Relaxed structures from a DFT study of a regular O atom near the interface of amorphous HfO2 on amorphous InGa3Zn2O8

They can include metastable forms and reference structures, such as a clean host or a free molecule. Learned potentials proposed many of the starting structures, and made any amorphous part.

A reaction's end (Ga30HHf40In10O160Zn20, charge +1), relaxed in r2SCAN:
261
Lattice="11 0 0 0 11 0 0 0 25.96" pbc="T T T"
O 8.163 1.237 0.019
Ga 0.924 4.853 0.157
O 0.646 1.229 0.317
O 5.762 8.763 0.332
Ga 1.702 9.336 0.459
O 4.154 10.97 0.628
O 4.375 5.736 0.746
O 9.987 5.789 0.74
O 0.351 8.079 0.698
O 3.228 8.339 0.892
Zn 4.767 1.81 0.952
In 9.713 2.377 1.099
O 7.888 9.609 1.289
O 1.607 5.628 1.64
Zn 7.442 0.478 1.674
O 7.194 5.96 1.701
Zn 7.03 7.895 1.662
Ga 4.545 9.545 1.837
In 9.946 9.674 1.782
Zn 5.609 4.839 1.992
O 1.086 10.326 1.951
Ga 1.415 1.236 2.061
O 3.155 1.806 2.199
Ga 0.251 6.845 2.228
O 5.641 2.911 2.314
O 9.333 0.715 2.408
O 0.432 2.792 2.4
O 8.651 3.645 2.402
Ga 8.895 5.507 2.546
In 3.218 6.715 2.519
O 9.421 7.634 2.491
O 5.139 7.888 2.846
O 5.93 10.992 2.85
O 1.502 7.839 3.196
Zn 3.623 3.265 3.281
Zn 7.231 2.942 3.409
O 3.439 9.891 3.42
O 4.251 5.043 3.522
O 10.61 5.538 3.477
Zn 4.103 0.643 3.638
Ga 0.407 3.955 3.808
Ga 1.498 9.632 3.788
O 10.346 9.684 4.017
O 1.298 0.697 4.133
O 8.182 6.066 4.29
In 10.139 0.824 4.391
Ga 6.828 10.621 4.421
In 9.111 7.979 4.529
Ga 5.479 7.858 4.642
O 7.116 8.836 4.63
O 2.055 3.918 4.723
O 8.112 0.866 4.961
O 3.957 2.017 4.965
O 10.413 2.905 5.019
O 3.213 6.845 4.955
O 6.713 3.515 5.121
Ga 3.468 5.089 5.285
Ga 7.205 5.197 5.518
O 5.792 6.386 5.681
O 1.525 9.3 5.72
In 2.062 1.79 5.789
O 5.891 0.209 5.899
Zn 5.192 2.887 6.157
Ga 2.77 8.062 6.172
O 4.569 8.681 6.306
H 0.457 10.692 6.391
O 9.661 7.774 6.511
O 10.86 0.446 6.559
Ga 7.512 1.055 6.737
Ga 10.424 3.349 6.789
O 4.092 4.412 6.884
Zn 0.258 8.569 7.036
Ga 4.726 10.408 7.042
O 3.048 0.176 7.26
O 1.114 2.779 7.321
O 7.839 5.149 7.281
O 10.444 5.07 7.402
Zn 5.619 7.208 7.387
O 6.346 2.24 7.574
O 9.116 2.227 7.568
Ga 9.035 6.52 7.69
O 1.877 7.422 7.715
O 8.32 10.679 7.775
Ga 9.935 0.49 8.246
O 7.345 7.602 8.254
Zn 0.847 5.722 8.431
O 0.359 9.83 8.631
O 5.748 10.377 8.562
In 7.704 3.548 8.671
Ga 4.219 4.631 8.813
Ga 7.408 9.393 8.848
Ga 2.208 10.44 8.75
O 4.478 6.635 8.851
Zn 1.759 2.652 9.043
Zn 5.472 1.481 9.17
O 3.773 2.845 9.181
O 10.179 6.902 9.236
Ga 2.785 7.388 9.448
O 3.403 9.191 9.429
O 6.012 4.606 9.592
O 2.336 5.46 9.643
O 1.936 0.778 9.929
O 9.912 0.959 10.052
O 7.169 2.026 10.096
Ga 10.703 8.732 10.084
O 8.918 9.319 10.134
In 6.3 6.633 10.171
O 8.85 4.162 10.44
O 6.385 8.838 10.473
O 1.317 7.856 10.617
Ga 4.79 9.855 10.611
Ga 9.528 5.878 10.717
O 4.822 0.669 10.768
O 1.123 3.131 10.778
Ga 8.313 0.924 11.03
Zn 0.522 0.478 11.16
In 3.325 1.993 11.206
O 8.113 6.864 11.195
Zn 7.203 3.477 11.532
Ga 1.837 4.774 11.482
O 3.554 4.016 11.712
O 10.951 5.317 11.713
Ga 7.909 8.815 11.692
O 5.048 6.67 11.838
O 0.085 9.624 11.878
In 10.244 3.166 12.054
O 7.692 10.684 12.231
O 4.371 9.3 12.302
O 8.335 2.116 12.507
Ga 4.745 5.061 12.547
Ga 1.131 8.046 12.518
O 10.953 1.308 12.815
O 2.099 6.332 12.838
O 2.766 0.939 12.901
O 6.275 4.16 12.986
Zn 5.625 8.071 13.143
O 1.28 3.736 13.322
O 10.56 7.404 13.403
O 7.526 8.25 13.376
Zn 10.372 10.453 13.48
Zn 3.447 10.232 13.602
O 9.698 4.211 13.867
Hf 0.239 5.526 13.903
Hf 7.415 0.836 14.102
Hf 1.536 1.941 14.112
O 2.078 8.625 14.084
O 4.338 5.255 14.399
Zn 8.894 7.46 14.486
O 5.712 2.06 14.725
Hf 3.181 6.926 14.717
O 8.941 10.713 14.749
O 4.907 7.972 14.945
Hf 5.814 4.05 15.054
O 0.585 10.912 15.055
O 6.123 10.64 15.233
O 8.43 2.167 15.368
O 1.683 5.646 15.374
O 2.982 2.402 15.513
O 3.332 10.573 15.495
O 7.4 5.076 15.646
O 0.298 2.346 15.702
O 10.119 5.948 15.666
Hf 9.211 4.076 15.896
Hf 9.946 0.916 16.11
Hf 4.606 0.995 16.124
O 7.971 7.914 16.109
Hf 1.588 9.506 16.134
Hf 6.174 8.889 16.38
O 2.697 7.675 16.601
O 0.024 8.154 16.655
O 5.45 4.024 17.052
Hf 0.745 6.258 17.081
Hf 1.833 3.027 17.163
O 10.995 4.141 17.161
O 5.5 7.228 17.538
O 10.184 10.437 17.475
O 5.994 1.26 17.588
Hf 9.167 8.577 17.643
O 8.475 4.348 17.827
Hf 6.837 5.654 17.794
O 7.531 9.774 17.805
O 3.543 1.923 17.896
O 9.541 1.893 17.895
O 4.965 9.768 17.862
O 2.225 10.085 17.878
O 2.243 4.864 18.01
Hf 3.7 8.128 18.43
O 1.084 1.738 18.502
O 8.241 6.95 18.642
Hf 5.329 2.868 18.805
O 10.787 5.811 18.888
Hf 10.067 3.703 18.985
O 1.674 7.55 18.989
Hf 10.121 0.453 19.245
Hf 6.452 10.962 19.172
Hf 2.736 0.507 19.297
O 6.144 4.811 19.467
O 10.152 8.512 19.472
O 3.873 6.498 19.681
O 6.978 2.167 19.805
Hf 1.816 5.653 19.912
O 4.7 0.946 19.969
O 3.304 9.454 20.085
O 8.39 10.826 20.085
O 0.834 10.816 20.154
O 0.803 3.897 20.272
Hf 9.481 6.659 20.268
O 4.256 3.445 20.448
O 9.916 2.108 20.463
O 9.011 4.659 20.538
Hf 0.997 8.813 20.533
O 6.178 9.668 20.789
O 2.431 1.6 21.109
Hf 4.773 5.333 21.187
Hf 7.603 3.324 21.333
O 0.374 6.79 21.262
Hf 0.63 2.292 21.518
O 8.213 7.62 21.512
O 2.677 5.577 21.726
Hf 4.423 9.045 21.85
Hf 8.118 9.634 21.754
O 10.311 9.517 21.853
Hf 4.258 2.004 22.006
O 5.273 7.16 22.043
O 6.704 4.987 22.064
O 2.306 8.423 22.108
O 6.265 2.156 22.526
O 4.351 10.949 22.502
O 8.712 2.817 22.949
O 4.284 3.979 22.915
O 0.559 3.461 23.114
Hf 1.622 6.739 23.058
Hf 7.109 6.805 23.104
O 0.443 0.948 23.186
O 6.879 8.856 23.323
O 8.649 10.675 23.444
O 9.027 6.018 23.55
Hf 10.736 10.129 23.707
O 0.289 8.152 23.867
O 3.225 1.665 23.985
Hf 9.752 4.223 23.971
O 4.187 8.865 23.992
O 3.107 6.304 24.373
Hf 7.09 2.139 24.455
O 0.4 5.744 24.52
Hf 3.984 10.808 24.539
O 5.829 6.009 24.606
O 6.114 0.243 24.743
Hf 1.334 2.105 24.66
Hf 4.151 4.444 24.812
O 1.876 10.264 24.852
Hf 7.558 9.744 25.085
O 8.079 3.873 25.158
Hf 10.025 7.289 25.22
O 7.978 7.537 25.217
O 5.444 2.953 25.393
Hf 4.494 7.434 25.398
O 9.693 9.529 25.408
O 2.373 3.759 25.48
O 10.753 3.425 25.562
Zn 7.434 5.541 25.796

A reaction's end (Ga30HHf40In10O160Zn20, charge +1), relaxed in HSE06:
261
Lattice="11 0 0 0 11 0 0 0 25.96" pbc="T T T"
O 8.208 1.215 0.053
Ga 1.104 4.793 0.062
O 5.737 8.741 0.267
O 0.59 1.202 0.403
Ga 1.681 9.285 0.397
O 4.166 10.989 0.63
O 4.356 5.673 0.716
O 0.325 8.035 0.65
O 9.595 6.023 0.817
O 3.219 8.337 0.799
Zn 4.704 1.838 1.02
In 9.727 2.332 1.161
O 7.876 9.485 1.238
Zn 7.456 0.395 1.647
O 1.496 5.621 1.584
In 9.956 9.725 1.572
O 7.091 5.941 1.748
Zn 6.848 7.88 1.745
Ga 4.519 9.537 1.789
O 1.107 10.236 1.947
Zn 5.565 4.717 2.07
Ga 1.373 1.181 2.157
O 3.097 1.813 2.286
Ga 0.227 6.928 2.274
O 5.639 2.813 2.382
O 8.556 3.513 2.435
In 3.221 6.595 2.369
O 9.394 0.571 2.471
O 0.382 2.741 2.518
Ga 8.787 5.339 2.518
O 5.02 7.859 2.76
O 9.878 8.15 2.908
O 6.054 10.981 2.899
O 1.663 7.792 3.107
O 10.497 5.554 3.348
O 3.579 10.007 3.394
Zn 3.28 3.266 3.481
O 4.176 5.017 3.507
Zn 7.172 2.765 3.585
Zn 4.332 0.78 3.668
Ga 1.793 9.57 3.661
Ga 0.357 4.034 3.822
O 1.099 0.533 4.094
O 8.131 5.966 4.252
Ga 7.02 10.54 4.441
In 10.022 0.999 4.472
O 6.863 8.699 4.525
Ga 5.203 7.817 4.626
In 8.845 7.868 4.631
O 1.973 4.238 4.674
O 7.921 1.303 4.829
O 8.994 10.047 4.946
O 10.362 3.025 5.042
O 3.34 7.019 4.959
O 3.677 1.929 5.109
O 6.424 3.617 5.132
Ga 3.456 5.233 5.289
Ga 7.111 5.203 5.548
O 1.555 9.299 5.525
O 5.748 6.41 5.704
O 5.941 0.178 5.848
H 8.875 10.135 5.912
In 1.869 1.197 5.979
Zn 4.938 2.944 6.211
Ga 2.718 8.123 6.254
O 4.529 8.72 6.383
O 9.766 7.868 6.484
O 10.82 0.367 6.576
Ga 7.394 1.241 6.643
Zn 0.018 9.342 6.729
Ga 10.502 3.446 6.804
O 3.97 4.538 6.917
Ga 4.803 10.414 7.053
O 7.917 5.235 7.245
O 3.064 0.029 7.335
O 1.093 2.638 7.298
O 10.543 5.156 7.387
Zn 5.656 7.289 7.386
O 9.072 2.409 7.528
O 6.256 2.349 7.556
O 8.299 10.814 7.618
Ga 9.135 6.608 7.657
O 2.016 7.467 7.791
Ga 9.862 0.746 8.145
O 7.405 7.706 8.18
Zn 0.926 5.92 8.374
O 5.812 10.472 8.565
In 7.67 3.656 8.654
O 0.471 9.793 8.656
Ga 4.197 4.706 8.835
Ga 7.455 9.477 8.796
O 4.557 6.697 8.892
Ga 2.242 10.375 8.877
Zn 1.797 2.675 9.014
Zn 5.485 1.549 9.19
O 3.787 2.896 9.187
O 10.208 6.934 9.249
Ga 2.876 7.428 9.498
O 6.018 4.671 9.589
O 3.487 9.217 9.574
O 2.405 5.494 9.653
O 1.975 0.798 9.96
O 9.899 1.022 9.977
Ga 10.741 8.724 10.01
O 7.195 2.098 10.064
O 8.949 9.388 10.058
In 6.325 6.691 10.178
O 8.862 4.208 10.426
O 6.429 8.883 10.443
O 1.361 7.857 10.633
Ga 9.557 5.9 10.706
Ga 4.872 9.916 10.683
O 4.859 0.729 10.795
O 1.133 3.174 10.752
Ga 8.326 0.995 10.996
Zn 0.475 0.472 11.084
O 8.152 6.92 11.147
In 3.328 2.012 11.209
Ga 1.861 4.805 11.447
Zn 7.262 3.53 11.536
Ga 7.957 8.877 11.626
O 3.558 4.024 11.732
O 10.97 5.338 11.72
O 0.07 9.616 11.842
O 5.099 6.682 11.865
In 10.297 3.189 12.055
O 7.726 10.742 12.189
O 4.514 9.369 12.374
O 8.39 2.155 12.486
Ga 4.764 5.066 12.54
Ga 1.143 8.053 12.505
O 0.006 1.312 12.778
O 2.121 6.332 12.843
O 2.826 0.968 12.925
O 6.285 4.159 12.989
Zn 5.711 8.075 13.162
O 1.286 3.731 13.326
O 7.605 8.314 13.316
O 10.61 7.411 13.43
Zn 10.415 10.475 13.454
Zn 3.475 10.249 13.611
O 9.728 4.218 13.871
Hf 0.276 5.526 13.903
Hf 7.447 0.838 14.086
Hf 1.562 1.94 14.103
O 2.119 8.634 14.063
O 4.359 5.254 14.395
Zn 8.936 7.531 14.449
O 5.749 2.058 14.724
Hf 3.21 6.927 14.7
O 8.972 10.727 14.725
O 4.95 7.95 14.948
Hf 5.825 4.045 15.045
O 0.6 10.884 15.054
O 6.161 10.645 15.239
O 8.475 2.162 15.363
O 1.717 5.655 15.373
O 3.012 2.402 15.516
O 3.357 10.575 15.513
O 0.353 2.3 15.722
O 7.407 5.065 15.657
O 10.161 5.932 15.677
Hf 9.224 4.087 15.885
Hf 9.971 0.899 16.11
Hf 4.633 0.997 16.116
O 8.003 7.927 16.08
Hf 1.625 9.488 16.125
Hf 6.196 8.878 16.375
O 2.734 7.675 16.589
O 0.057 8.141 16.661
O 5.473 4 17.051
Hf 0.764 6.232 17.074
Hf 1.853 2.994 17.164
O 0.009 4.109 17.157
O 5.53 7.213 17.541
O 10.18 10.42 17.481
O 6.011 1.245 17.595
Hf 9.191 8.555 17.628
O 8.494 4.327 17.826
Hf 6.846 5.621 17.792
O 7.547 9.742 17.803
O 3.561 1.893 17.893
O 9.568 1.867 17.91
O 4.99 9.744 17.866
O 2.25 10.052 17.882
O 2.247 4.834 18.01
Hf 3.723 8.105 18.427
O 1.11 1.714 18.517
O 8.261 6.925 18.625
Hf 5.346 2.845 18.807
O 10.81 5.772 18.89
Hf 10.083 3.671 18.98
O 1.694 7.513 18.976
Hf 6.453 10.923 19.146
Hf 10.137 0.431 19.254
Hf 2.742 0.48 19.294
O 6.135 4.788 19.46
O 10.168 8.466 19.459
O 3.88 6.464 19.677
O 6.981 2.155 19.832
Hf 1.83 5.624 19.904
O 4.707 0.919 19.975
O 3.327 9.415 20.087
O 0.855 10.771 20.135
O 8.391 10.801 20.071
Hf 9.494 6.621 20.243
O 0.809 3.876 20.299
O 4.256 3.407 20.438
O 9.95 2.076 20.483
O 9.02 4.621 20.53
Hf 1.014 8.775 20.507
O 6.182 9.613 20.739
O 2.433 1.56 21.13
Hf 4.779 5.291 21.169
O 0.385 6.763 21.253
Hf 7.625 3.289 21.36
Hf 0.652 2.292 21.547
O 8.241 7.575 21.524
O 2.681 5.545 21.723
Hf 8.096 9.586 21.71
O 10.315 9.489 21.811
Hf 4.457 9.009 21.85
Hf 4.283 1.955 21.985
O 6.712 4.956 22.053
O 5.258 7.104 22.052
O 2.316 8.377 22.089
O 4.4 10.912 22.508
O 6.286 2.136 22.56
O 4.301 3.926 22.892
O 8.729 2.781 22.988
Hf 1.622 6.723 23.035
Hf 7.106 6.774 23.084
O 0.415 0.917 23.2
O 0.58 3.398 23.199
O 6.777 8.852 23.231
O 8.635 10.582 23.412
O 9.038 5.944 23.56
Hf 10.71 10.09 23.65
O 0.3 8.133 23.857
O 3.217 1.599 23.973
Hf 9.761 4.169 24.035
O 4.128 8.836 23.982
O 3.082 6.236 24.376
Hf 7.106 2.111 24.488
Hf 4.016 10.784 24.539
O 0.375 5.726 24.572
O 5.833 5.961 24.606
O 6.134 0.212 24.75
Hf 1.341 1.99 24.701
Hf 4.214 4.398 24.779
O 1.852 10.324 24.864
O 7.93 7.553 25.028
Hf 7.513 9.663 25.031
O 8.081 3.844 25.193
Hf 9.977 7.255 25.18
Hf 4.48 7.392 25.35
O 5.45 2.907 25.407
O 9.672 9.498 25.371
O 2.449 3.646 25.467
O 10.781 3.458 25.668
Zn 7.487 5.554 25.848

A reaction's end (Ga30HHf40In10O160Zn20, charge +1), relaxed in HSE06:
261
Lattice="11 0 0 0 11 0 0 0 25.96" pbc="T T T"
O 8.18 1.24 0.017
Ga 1.092 4.853 0.053
O 0.635 1.232 0.316
O 5.719 8.771 0.349
Ga 1.655 9.321 0.444
O 9.668 5.852 0.63
O 4.142 10.987 0.62
O 0.31 8.056 0.694
O 4.325 5.762 0.751
Zn 4.725 1.838 0.94
O 3.19 8.345 0.876
In 9.714 2.379 1.107
O 7.888 9.575 1.257
Zn 7.447 0.443 1.649
O 1.553 5.664 1.574
O 7.128 6 1.741
Zn 6.945 7.925 1.701
Ga 4.478 9.549 1.818
In 9.922 9.663 1.798
O 1.051 10.308 1.947
Zn 5.557 4.878 1.991
Ga 1.397 1.208 2.06
O 3.122 1.803 2.203
Ga 0.242 6.87 2.243
O 5.576 2.953 2.311
O 9.314 0.699 2.412
O 8.614 3.658 2.366
O 0.382 2.715 2.454
Ga 8.86 5.528 2.523
In 3.19 6.717 2.502
O 9.455 7.637 2.532
O 5.945 0.029 2.86
O 5.082 7.907 2.863
O 1.508 7.833 3.198
Zn 3.621 3.255 3.29
Zn 7.183 2.99 3.372
O 10.602 5.49 3.382
O 3.409 9.919 3.395
O 4.175 5.06 3.516
Zn 4.112 0.656 3.619
Ga 0.364 3.922 3.816
Ga 1.48 9.634 3.797
O 10.332 9.684 4.024
O 1.28 0.676 4.158
O 8.222 6.06 4.306
In 10.127 0.822 4.388
Ga 6.826 10.63 4.425
In 9.092 7.991 4.547
Ga 5.456 7.866 4.65
O 7.1 8.838 4.589
O 2.012 3.901 4.731
O 8.121 0.832 4.998
O 3.947 2.017 4.972
O 10.377 2.898 5.038
O 3.19 6.838 4.991
O 6.693 3.541 5.097
Ga 3.406 5.081 5.284
Ga 7.215 5.206 5.518
O 5.815 6.405 5.675
O 1.513 9.29 5.72
In 2.06 1.781 5.779
O 5.886 0.197 5.906
Zn 5.194 2.904 6.154
Ga 2.757 8.064 6.189
O 4.557 8.681 6.301
H 0.449 10.703 6.404
O 9.659 7.763 6.515
O 10.815 0.42 6.568
Ga 7.501 1.035 6.752
Ga 10.424 3.332 6.807
O 4.076 4.421 6.873
Zn 0.244 8.589 7.044
Ga 4.722 10.4 7.047
O 3.044 0.156 7.268
O 1.105 2.725 7.32
O 7.851 5.139 7.277
O 10.454 5.054 7.407
Zn 5.617 7.199 7.389
O 6.35 2.24 7.57
O 9.111 2.228 7.595
Ga 9.042 6.505 7.691
O 1.868 7.437 7.731
O 8.304 10.679 7.804
Ga 9.916 0.497 8.254
O 7.339 7.594 8.26
Zn 0.834 5.749 8.443
O 0.366 9.828 8.649
O 5.743 10.364 8.561
In 7.697 3.55 8.678
Ga 4.219 4.64 8.801
Ga 2.209 10.44 8.766
O 4.47 6.639 8.855
Ga 7.403 9.378 8.856
Zn 1.772 2.647 9.043
Zn 5.479 1.486 9.175
O 3.775 2.86 9.188
O 10.168 6.889 9.242
Ga 2.779 7.389 9.454
O 3.394 9.19 9.452
O 6.01 4.626 9.559
O 2.333 5.464 9.647
O 1.944 0.781 9.94
O 9.901 0.942 10.058
O 7.166 2.04 10.11
Ga 10.706 8.734 10.094
O 8.92 9.3 10.14
In 6.296 6.632 10.175
O 8.843 4.163 10.444
O 6.384 8.837 10.475
O 1.308 7.846 10.624
Ga 4.79 9.854 10.613
Ga 9.519 5.873 10.725
O 4.811 0.666 10.758
O 1.105 3.14 10.771
Ga 8.31 0.939 11.037
Zn 0.515 0.482 11.157
In 3.332 1.993 11.205
O 8.103 6.86 11.189
Ga 1.831 4.77 11.473
Zn 7.235 3.488 11.558
O 3.54 4.006 11.721
O 10.945 5.315 11.719
Ga 7.906 8.822 11.687
O 5.06 6.65 11.843
O 0.093 9.622 11.88
In 10.264 3.169 12.075
O 7.694 10.696 12.231
O 4.384 9.3 12.302
O 8.362 2.12 12.512
Ga 1.129 8.038 12.522
Ga 4.734 5.048 12.552
O 10.978 1.314 12.822
O 2.097 6.328 12.84
O 2.787 0.956 12.903
O 6.254 4.138 12.993
Zn 5.631 8.063 13.139
O 1.279 3.734 13.326
O 10.566 7.399 13.405
O 7.533 8.256 13.364
Zn 10.399 10.464 13.487
Zn 3.45 10.236 13.592
O 9.709 4.212 13.874
Hf 0.25 5.525 13.904
Hf 7.432 0.836 14.113
Hf 1.557 1.944 14.12
O 2.083 8.621 14.081
O 4.34 5.254 14.4
Zn 8.895 7.469 14.479
O 5.733 2.058 14.749
Hf 3.186 6.927 14.717
O 8.958 10.724 14.751
O 4.915 7.963 14.943
Hf 5.809 4.046 15.063
O 0.595 10.906 15.067
O 6.137 10.642 15.234
O 8.459 2.166 15.375
O 1.69 5.656 15.374
O 3.003 2.405 15.521
O 3.335 10.579 15.487
O 7.398 5.068 15.648
O 0.338 2.331 15.72
O 10.133 5.944 15.667
Hf 9.212 4.085 15.897
Hf 9.966 0.917 16.117
Hf 4.619 0.982 16.135
O 7.985 7.916 16.113
Hf 1.609 9.499 16.134
Hf 6.184 8.885 16.377
O 2.708 7.678 16.598
O 0.034 8.155 16.664
O 5.461 4.036 17.062
Hf 0.748 6.251 17.079
Hf 1.846 3.02 17.169
O 0.001 4.137 17.16
O 5.514 7.239 17.544
O 10.176 10.44 17.486
O 6.009 1.267 17.595
Hf 9.176 8.578 17.647
O 8.485 4.356 17.825
Hf 6.844 5.654 17.798
O 4.971 9.781 17.836
O 7.532 9.764 17.802
O 3.557 1.916 17.896
O 9.566 1.898 17.902
O 2.249 10.075 17.877
O 2.239 4.865 18.008
Hf 3.708 8.138 18.431
O 1.104 1.729 18.505
O 8.25 6.951 18.647
Hf 5.346 2.868 18.811
O 10.798 5.809 18.892
Hf 10.078 3.707 18.986
O 1.687 7.55 18.989
Hf 6.464 10.96 19.159
Hf 2.746 0.502 19.299
Hf 10.143 0.463 19.25
O 6.147 4.816 19.468
O 10.158 8.5 19.475
O 3.879 6.496 19.676
O 6.987 2.181 19.82
Hf 1.827 5.659 19.908
O 4.711 0.949 19.972
O 3.337 9.452 20.081
O 0.856 10.801 20.137
O 8.401 10.831 20.07
O 0.81 3.904 20.278
Hf 9.489 6.655 20.267
O 4.267 3.441 20.443
O 9.949 2.109 20.47
O 9.018 4.656 20.53
Hf 1.001 8.809 20.53
O 6.192 9.656 20.752
O 2.435 1.601 21.112
Hf 4.783 5.329 21.173
O 0.388 6.792 21.259
Hf 7.612 3.337 21.352
Hf 0.646 2.318 21.536
O 8.238 7.618 21.533
O 2.686 5.576 21.721
Hf 8.122 9.631 21.73
O 10.326 9.528 21.839
Hf 4.46 9.041 21.85
Hf 4.277 1.985 21.99
O 5.272 7.146 22.05
O 6.708 4.998 22.066
O 2.326 8.418 22.089
O 6.282 2.159 22.531
O 4.381 10.94 22.502
O 4.301 3.964 22.893
O 8.727 2.841 22.965
Hf 1.638 6.756 23.044
Hf 7.103 6.824 23.111
O 0.447 0.954 23.187
O 0.561 3.457 23.157
O 6.823 8.898 23.255
O 8.653 10.654 23.427
O 9.025 6.004 23.557
Hf 10.745 10.129 23.697
O 0.306 8.16 23.851
O 3.221 1.633 23.965
Hf 9.757 4.23 24.036
O 4.17 8.858 23.991
O 3.106 6.287 24.373
Hf 7.104 2.135 24.456
O 0.404 5.765 24.532
Hf 3.994 10.799 24.535
O 5.838 6.008 24.636
O 6.117 0.241 24.747
Hf 1.347 2.089 24.662
Hf 4.229 4.457 24.769
O 1.86 10.268 24.856
Hf 7.56 9.739 25.042
O 7.935 7.606 25.087
O 8.076 3.847 25.172
Hf 9.987 7.307 25.182
O 5.452 2.943 25.383
Hf 4.484 7.431 25.401
O 9.696 9.528 25.389
O 2.461 3.721 25.453
O 10.812 3.476 25.626
Zn 7.578 5.566 25.86
